Relaxed crystal structures

HoWO4Br (P-1), relaxed in r2SCAN:
{"group": "P-1", "cell": {"a": 6.935, "b": 7.211, "c": 10.828, "alpha": 102.52, "beta": 108.33, "gamma": 95.05}, "sites": [["Ho", "2i", 0.1235, 0.336, 0.2349], ["Ho", "2i", 0.1673, 0.1015, 0.7317], ["W", "2i", 0.2244, 0.8167, 0.1329], ["W", "2i", 0.2676, 0.585, 0.6254], ["O", "2i", 0.0915, 0.0093, 0.1848], ["O", "2i", 0.149, 0.6283, 0.1981], ["O", "2i", 0.1572, 0.7793, 0.7033], ["O", "2i", 0.1519, 0.7369, 0.9565], ["O", "2i", 0.1607, 0.5017, 0.4467], ["O", "2i", 0.229, 0.3931, 0.697], ["O", "2i", 0.4654, 0.3474, 0.3332], ["O", "2i", 0.5063, 0.1097, 0.7963], ["Br", "2i", 0.2359, 0.9886, 0.4786], ["Br", "2i", 0.3132, 0.2783, 0.0171]]}

RbHoO2 (R-3m), relaxed in r2SCAN:
{"group": "R-3m", "cell": {"a": 3.455, "c": 19.501}, "sites": [["Rb", "3a", 0, 0, 0], ["Ho", "3b", 0, 0, 0.5], ["O", "6c", 0, 0, 0.2249]]}

HoCuO2 (R-3m), relaxed in r2SCAN:
{"group": "R-3m", "cell": {"a": 3.499, "c": 17.001}, "sites": [["Cu", "3a", 0, 0, 0], ["Ho", "3b", 0, 0, 0.5], ["O", "6c", 0, 0, 0.1065]]}

Ba2HoBiO6 (R-3), relaxed in r2SCAN:
{"group": "R-3", "cell": {"a": 6.073, "c": 14.789}, "sites": [["Ho", "3a", 0, 0, 0], ["Bi", "3b", 0, 0, 0.5], ["Ba", "6c", 0, 0, 0.2504], ["O", "18f", 0.131, 0.343, 0.0852]]}

Ho2SiO4Te (Pbcm), relaxed in r2SCAN:
{"group": "Pbcm", "cell": {"a": 6.07, "b": 6.933, "c": 10.992}, "sites": [["Ho", "4d", 0.1092, 0.0302, 0.25], ["Ho", "4c", 0.6114, 0.25, 0], ["Te", "4d", 0.4071, 0.4012, 0.25], ["Si", "4c", 0.1132, 0.25, 0], ["O", "8e", 0.9453, 0.2622, 0.1179], ["O", "8e", 0.2741, 0.0697, 0.0329]]}

TlHoO2 (R-3m), relaxed in r2SCAN:
{"group": "R-3m", "cell": {"a": 3.452, "c": 19.32}, "sites": [["Tl", "3a", 0, 0, 0], ["Ho", "3b", 0, 0, 0.5], ["O", "6c", 0, 0, 0.224]]}

HoOI (P4/nmm), relaxed in r2SCAN:
{"group": "P4/nmm", "origin": 2, "cell": {"a": 3.903, "c": 9.529}, "sites": [["O", "2a", 0.75, 0.25, 0], ["Ho", "2c", 0.25, 0.25, 0.113], ["I", "2c", 0.25, 0.25, 0.6873]]}

LiHoO2 (P21/c), relaxed in r2SCAN:
{"group": "P2_1/n", "cell": {"a": 6.142, "b": 6.086, "c": 6.243, "beta": 119.56}, "sites": [["Ho", "4e", 0.2445, 0.1311, 0.977], ["Li", "4e", 0.2744, 0.657, 0.0679], ["O", "4e", 0.1891, 0.8921, 0.2364], ["O", "4e", 0.1642, 0.3261, 0.6513]]}

HoCuO2 (P21/c), relaxed in r2SCAN:
{"group": "P2_1/n", "cell": {"a": 6.493, "b": 6.155, "c": 6.144, "beta": 118.06}, "sites": [["Ho", "4e", 0.2455, 0.1268, 0.991], ["Cu", "4e", 0.343, 0.6232, 0.0502], ["O", "4e", 0.1617, 0.9121, 0.2388], ["O", "4e", 0.1427, 0.3371, 0.6526]]}

Li7Ho8CuO16 (Pm), relaxed in r2SCAN:
{"group": "Pm", "cell": {"a": 11.122, "b": 3.359, "c": 10.49, "beta": 90.56}, "sites": [["Cu", "1a", 0.1026, 0, 0.0245], ["Li", "1a", 0.067, 0, 0.5494], ["Li", "1b", 0.4296, 0.5, 0.2951], ["Li", "1b", 0.4388, 0.5, 0.7949], ["Li", "1b", 0.9318, 0.5, 0.4543], ["Li", "1b", 0.9335, 0.5, 0.9604], ["Li", "1a", 0.5683, 0, 0.2024], ["Li", "1a", 0.5676, 0, 0.7003], ["Ho", "1a", 0.3661, 0, 0.0177], ["Ho", "1a", 0.359, 0, 0.5207], ["Ho", "1b", 0.1353, 0.5, 0.2727], ["Ho", "1b", 0.1443, 0.5, 0.7722], ["Ho", "1b", 0.6389, 0.5, 0.4768], ["Ho", "1b", 0.6435, 0.5, 0.9775], ["Ho", "1a", 0.8591, 0, 0.2292], ["Ho", "1a", 0.8591, 0, 0.7273], ["O", "1a", 0.0287, 0, 0.3721], ["O", "1a", 0.0255, 0, 0.8673], ["O", "1b", 0.4761, 0.5, 0.1183], ["O", "1b", 0.4733, 0.5, 0.6186], ["O", "1b", 0.9654, 0.5, 0.1398], ["O", "1b", 0.9739, 0.5, 0.6314], ["O", "1a", 0.5246, 0, 0.3791], ["O", "1a", 0.5307, 0, 0.8781], ["O", "1a", 0.2146, 0, 0.1582], ["O", "1a", 0.2064, 0, 0.6543], ["O", "1b", 0.2919, 0.5, 0.403], ["O", "1b", 0.3036, 0.5, 0.8971], ["O", "1b", 0.7927, 0.5, 0.3505], ["O", "1b", 0.7969, 0.5, 0.8477], ["O", "1a", 0.706, 0, 0.0968], ["O", "1a", 0.7052, 0, 0.597]]}

Li5Ho6CuO12 (P21/m), relaxed in r2SCAN:
{"group": "P2_1/m", "cell": {"a": 11.112, "b": 3.361, "c": 15.824, "beta": 90.96}, "sites": [["Cu", "2e", 0.0933, 0.25, 0.0082], ["Li", "2e", 0.0652, 0.25, 0.3667], ["Li", "2e", 0.0684, 0.25, 0.696], ["Li", "2e", 0.5594, 0.25, 0.1368], ["Li", "2e", 0.5657, 0.25, 0.4689], ["Li", "2e", 0.5723, 0.25, 0.8013], ["Ho", "2e", 0.3605, 0.25, 0.0114], ["Ho", "2e", 0.3558, 0.25, 0.348], ["Ho", "2e", 0.3649, 0.25, 0.6791], ["Ho", "2e", 0.8507, 0.25, 0.158], ["Ho", "2e", 0.859, 0.25, 0.4853], ["Ho", "2e", 0.8667, 0.25, 0.8181], ["O", "2e", 0.027, 0.25, 0.249], ["O", "2e", 0.0285, 0.25, 0.579], ["O", "2e", 0.0397, 0.25, 0.8975], ["O", "2e", 0.5213, 0.25, 0.2542], ["O", "2e", 0.5303, 0.25, 0.5864], ["O", "2e", 0.5304, 0.25, 0.9203], ["O", "2e", 0.2034, 0.25, 0.1009], ["O", "2e", 0.2049, 0.25, 0.4358], ["O", "2e", 0.2109, 0.25, 0.7622], ["O", "2e", 0.6961, 0.25, 0.0701], ["O", "2e", 0.7019, 0.25, 0.3997], ["O", "2e", 0.7099, 0.25, 0.7318]]}

LaHoSiO4Te (Pbcm), relaxed in r2SCAN:
{"group": "Pbcm", "cell": {"a": 6.065, "b": 7.199, "c": 11.608}, "sites": [["La", "4d", 0.1012, 0.0247, 0.25], ["Ho", "4c", 0.6128, 0.25, 0], ["Te", "4d", 0.4171, 0.3808, 0.25], ["Si", "4c", 0.1179, 0.25, 0], ["O", "8e", 0.9435, 0.2591, 0.1093], ["O", "8e", 0.2816, 0.074, 0.0245]]}

LaHoSiO4Te (Pbcm), relaxed in r2SCAN:
{"group": "Pbcm", "cell": {"a": 6.471, "b": 7.142, "c": 10.787}, "sites": [["Ho", "4d", 0.1094, 0.0447, 0.25], ["La", "4c", 0.6118, 0.25, 0], ["Te", "4d", 0.3993, 0.4409, 0.25], ["Si", "4c", 0.1091, 0.25, 0], ["O", "8e", 0.9568, 0.2755, 0.1213], ["O", "8e", 0.2565, 0.078, 0.0443]]}

NdHoSiO4Te (Pbcm), relaxed in r2SCAN:
{"group": "Pbcm", "cell": {"a": 6.353, "b": 7.075, "c": 10.813}, "sites": [["Ho", "4d", 0.1115, 0.0413, 0.25], ["Nd", "4c", 0.6108, 0.25, 0], ["Te", "4d", 0.4011, 0.4329, 0.25], ["Si", "4c", 0.1097, 0.25, 0], ["O", "8e", 0.9534, 0.272, 0.1207], ["O", "8e", 0.2612, 0.0758, 0.0415]]}

HoCuO2 (P21/c), relaxed in r2SCANh:
{"group": "P2_1/n", "cell": {"a": 6.47, "b": 6.152, "c": 6.144, "beta": 118.23}, "sites": [["Ho", "4e", 0.2457, 0.1268, 0.9914], ["Cu", "4e", 0.3399, 0.6243, 0.0493], ["O", "4e", 0.1621, 0.9119, 0.2389], ["O", "4e", 0.144, 0.3374, 0.6539]]}

Ho2Cu3ScO6 (P63/mcm), relaxed in r2SCAN:
{"group": "P6_3/mcm", "cell": {"a": 5.896, "c": 11.342}, "sites": [["Sc", "2b", 0, 0, 0], ["Ho", "4d", "1/3", "2/3", 0], ["Cu", "6g", 0.3128, 0, 0.25], ["O", "12k", 0.3179, 0, 0.0901]]}
